Relaxed surfaces of TeGaGe (P63mc)

Miller indices refer to the conventional cell with roughly a = 4.1 Å, c = 23.5 Å. A slab's termination, or an adsorbate's site, needn't be the most stable one. Unless it was free, the lattice is the bulk crystal's, which may come from another functional.

A (0001) slab (4 Ga, 4 Ge and 4 Te atoms), relaxed in r2SCAN+D4 with the first 4 atoms held:
12
Lattice="4.0555 0 0 -2.0278 3.5122 0 0 0 34.1472" pbc="T T F"
Ga 0 0 14.033
Te 2.028 1.171 15.287
Te 0 2.341 18.861
Ga 2.028 1.171 20.116
Te 2.028 1.171 7.13
Ga 0 2.341 8.386
Ge 0 2.341 10.812
Ge 0 0 11.606
Ge 2.028 1.171 22.542
Ge 0 0 23.337
Ga 0 0 25.763
Te 0 2.341 27.017

A (10-10) slab (16 Ga, 16 Ge and 16 Te atoms), relaxed in r2SCAN+D4:
48
Lattice="4.0555 0 0 0 23.4612 0 0 0 28.3088" pbc="T T F"
Ge 0 19.541 7.45
Te 2.028 8.682 7.778
Te 2.028 1.686 8.049
Ga 0 6.994 8.103
Ge 2.028 18.295 8.249
Ga 2.028 15.971 8.663
Te 0 14.32 9.139
Ga 0 2.676 9.249
Te 0 21.462 9.469
Ge 0 5.113 9.636
Ga 2.028 8.374 10.561
Ge 2.028 5.958 10.781
Ge 2.028 18.081 10.76
Ga 2.028 20.517 10.88
Te 0 9.833 11.443
Te 0 1.731 11.835
Ga 0 14.883 11.804
Ge 0 17.305 11.89
Te 2.028 13.469 12.782
Ga 2.028 2.884 13.08
Ge 2.028 5.318 13.115
Te 2.028 21.759 13.251
Ga 0 8.725 13.938
Ge 0 6.288 14.095
Ge 0 18.019 14.214
Ga 0 20.455 14.371
Te 2.028 10.028 15.057
Ga 2.028 14.614 15.229
Ge 2.028 17.048 15.194
Te 2.028 1.738 15.526
Ge 0 5.574 16.418
Ga 0 3.152 16.505
Te 0 13.461 16.473
Te 0 21.564 16.865
Ga 2.028 8.786 17.428
Ge 2.028 6.351 17.549
Ge 2.028 17.688 17.528
Ga 2.028 20.105 17.747
Ge 0 16.844 18.673
Te 0 9.731 18.84
Ga 0 14.407 19.06
Te 0 2.589 19.17
Ga 2.028 4.24 19.645
Ge 2.028 6.564 20.06
Ga 0 18.725 20.205
Te 2.028 13.417 20.259
Te 2.028 20.413 20.53
Ge 0 7.81 20.859

A (10-15) slab (16 Ga, 16 Ge and 16 Te atoms), relaxed in r2SCAN+D4 with the first 17 atoms held:
48
Lattice="4.0555 0 0 2.0278 29.3056 0 0 0 25.4246" pbc="T T F"
Te 4.056 21.616 10.595
Ge 2.028 12.3 10.934
Ge 4.056 25.966 10.927
Ga 2.028 0.642 10.982
Ge 4.056 10.963 11.395
Te 4.056 15.948 12.202
Ga 2.028 21.92 12.285
Ge 2.028 25.901 12.34
Ga 2.028 14.243 12.388
Te 4.056 0.945 12.671
Ga 2.028 6.916 12.754
Te 4.056 5.209 12.938
Te 2.028 19.511 13.407
Ge 4.056 10.196 13.746
Ge 2.028 23.862 13.738
Ga 2.028 27.843 13.794
Ge 2.028 8.858 14.207
Te 4.056 9.881 7.391
Te 2.028 24.269 7.788
Ga 2.028 11.526 7.865
Ge 4.056 14.782 7.872
Ge 2.028 28 8.109
Ga 4.056 1.156 8.446
Ge 2.028 13.726 8.831
Te 2.028 18.219 9.203
Te 2.028 2.753 9.269
Ga 4.056 24.033 9.374
Ga 4.056 16.687 9.585
Ge 4.056 27.947 9.556
Ga 4.056 9.005 9.973
Te 2.028 7.311 10.067
Te 2.028 13.856 15.077
Ga 4.056 19.893 15.073
Ge 4.056 23.89 15.091
Ga 4.056 12.161 15.164
Te 4.056 28.119 15.504
Ga 4.056 4.51 15.56
Te 2.028 2.981 15.956
Ge 2.028 7.446 16.316
Ge 4.056 21.91 16.464
Ga 4.056 25.728 16.718
Te 4.056 17.797 16.833
Ge 4.056 6.402 17.289
Ga 2.028 9.648 17.276
Ga 2.028 19.395 17.638
Te 4.056 11.289 17.752
Ge 2.028 21.876 17.895
Te 2.028 25.451 18.307

A (10-15) slab (16 Ga, 16 Ge and 16 Te atoms), relaxed in r2SCAN+D4 with the first 17 atoms held:
48
Lattice="4.0555 0 0 2.0278 29.3056 0 0 0 25.4246" pbc="T T F"
Te 4.056 21.616 10.595
Ge 2.028 12.3 10.934
Ge 4.056 25.966 10.927
Ga 2.028 0.642 10.982
Ge 4.056 10.963 11.395
Te 4.056 15.948 12.202
Ga 2.028 21.92 12.285
Ge 2.028 25.901 12.34
Ga 2.028 14.243 12.388
Te 4.056 0.945 12.671
Ga 2.028 6.916 12.754
Te 4.056 5.209 12.938
Te 2.028 19.511 13.407
Ge 4.056 10.196 13.746
Ge 2.028 23.862 13.738
Ga 2.028 27.843 13.794
Ge 2.028 8.858 14.207
Te 4.056 9.855 7.381
Ga 2.028 11.499 7.845
Te 2.028 24.274 7.787
Ge 4.056 14.806 7.945
Ge 2.028 28.004 8.096
Ga 4.056 1.159 8.448
Ge 2.028 13.694 8.818
Te 2.028 2.755 9.278
Te 2.028 18.292 9.267
Ga 4.056 24.03 9.372
Ge 4.056 27.951 9.546
Ga 4.056 16.745 9.588
Ga 4.056 9.001 9.976
Te 2.028 7.307 10.067
Te 2.028 13.862 15.074
Ga 4.056 19.896 15.072
Ge 4.056 23.878 15.092
Ga 4.056 12.165 15.16
Te 4.056 28.107 15.504
Ga 4.056 4.46 15.562
Te 2.028 2.905 15.862
Ge 2.028 7.474 16.33
Ge 4.056 21.902 16.474
Ga 4.056 25.718 16.717
Te 4.056 17.804 16.834
Ge 4.056 6.376 17.227
Ga 2.028 9.675 17.295
Ga 2.028 19.406 17.638
Te 4.056 11.321 17.757
Ge 2.028 21.885 17.917
Te 2.028 25.443 18.307

A (10-11) slab (16 Ga, 16 Ge and 16 Te atoms), relaxed in r2SCAN+D4 with the first 18 atoms held:
48
Lattice="4.0555 0 0 2.0278 23.7226 0 0 0 27.7948" pbc="T T F"
Te 4.056 9.14 11.947
Ge 2.028 17.275 11.981
Ga 2.028 2.142 12.083
Ga 2.028 19.675 12.34
Ge 2.028 4.541 12.442
Ga 4.056 13.917 12.662
Ge 4.056 16.316 13.021
Te 2.028 12.501 13.634
Ge 4.056 5.154 13.718
Ga 4.056 7.553 14.077
Te 2.028 0.553 14.213
Te 2.028 20.568 14.842
Te 2.028 8.62 15.42
Ge 4.056 16.755 15.455
Ga 4.056 1.622 15.557
Ga 4.056 19.155 15.814
Ge 4.056 4.021 15.916
Ga 2.028 13.397 16.136
Te 2.028 1.8 6.957
Te 2.028 21.659 7.694
Ga 4.056 7.141 7.961
Te 2.028 8.882 8.039
Ge 4.056 17.975 8.1
Ga 4.056 2.537 8.331
Ga 4.056 20.463 8.725
Ge 4.056 4.947 9.027
Ge 2.028 17.491 9.455
Ga 2.028 15.091 9.633
Te 4.056 13.394 10.007
Ge 2.028 5.603 10.297
Te 4.056 1.165 10.677
Ga 2.028 7.991 10.681
Te 4.056 21.057 11.383
Ge 2.028 15.82 16.496
Te 4.056 12.017 17.089
Ge 2.028 4.598 17.153
Ga 2.028 7.004 17.534
Te 4.056 0.512 18.03
Te 4.056 19.651 18.477
Ga 2.028 2.056 18.811
Ga 2.028 17.963 18.824
Ge 2.028 15.566 19.016
Te 4.056 7.641 19.11
Ge 2.028 4.269 19.642
Ga 4.056 12.585 19.758
Ge 4.056 15.075 20.35
Ge 4.056 5.328 20.688
Te 2.028 11.359 20.74

A (10-11) slab (16 Ga, 16 Ge and 16 Te atoms), relaxed in r2SCAN+D4 with the first 18 atoms held:
48
Lattice="4.0555 0 0 2.0278 23.7226 0 0 0 27.7948" pbc="T T F"
Te 4.056 9.14 11.947
Ge 2.028 17.275 11.981
Ga 2.028 2.142 12.083
Ga 2.028 19.675 12.34
Ge 2.028 4.541 12.442
Ga 4.056 13.917 12.662
Ge 4.056 16.316 13.021
Te 2.028 12.501 13.634
Ge 4.056 5.154 13.718
Ga 4.056 7.553 14.077
Te 2.028 0.553 14.213
Te 2.028 20.568 14.842
Te 2.028 8.62 15.42
Ge 4.056 16.755 15.455
Ga 4.056 1.622 15.557
Ga 4.056 19.155 15.814
Ge 4.056 4.021 15.916
Ga 2.028 13.397 16.136
Te 2.028 1.809 6.944
Te 2.028 21.743 7.706
Ga 4.056 7.142 7.961
Te 2.028 8.881 8.039
Ge 4.056 18.015 8.134
Ga 4.056 2.543 8.32
Ga 4.056 20.51 8.691
Ge 4.056 4.947 9.027
Ge 2.028 17.474 9.456
Ga 2.028 15.074 9.634
Te 4.056 13.382 10.006
Ge 2.028 5.604 10.297
Te 4.056 1.171 10.672
Ga 2.028 7.99 10.683
Te 4.056 21.053 11.375
Ge 2.028 15.81 16.474
Te 4.056 12.026 17.097
Ge 2.028 4.598 17.153
Ga 2.028 7.003 17.538
Te 4.056 0.512 18.029
Te 4.056 19.72 18.469
Ga 2.028 2.057 18.808
Ga 2.028 18.041 18.839
Ge 2.028 15.642 18.996
Te 4.056 7.637 19.112
Ge 2.028 4.268 19.644
Ga 4.056 12.494 19.817
Ge 4.056 14.981 20.232
Ge 4.056 5.327 20.69
Te 2.028 11.186 20.688
